Relaxed crystal structures

ThMnCo4 (Cmmm), relaxed in r2SCAN:
{"group": "Cmmm", "cell": {"a": 5.006, "b": 9.119, "c": 3.946}, "sites": [["Th", "2a", 0, 0, 0], ["Mn", "2c", 0.5, 0, 0.5], ["Co", "4i", 0, 0.3011, 0], ["Co", "4f", 0.25, 0.25, 0.5]]}
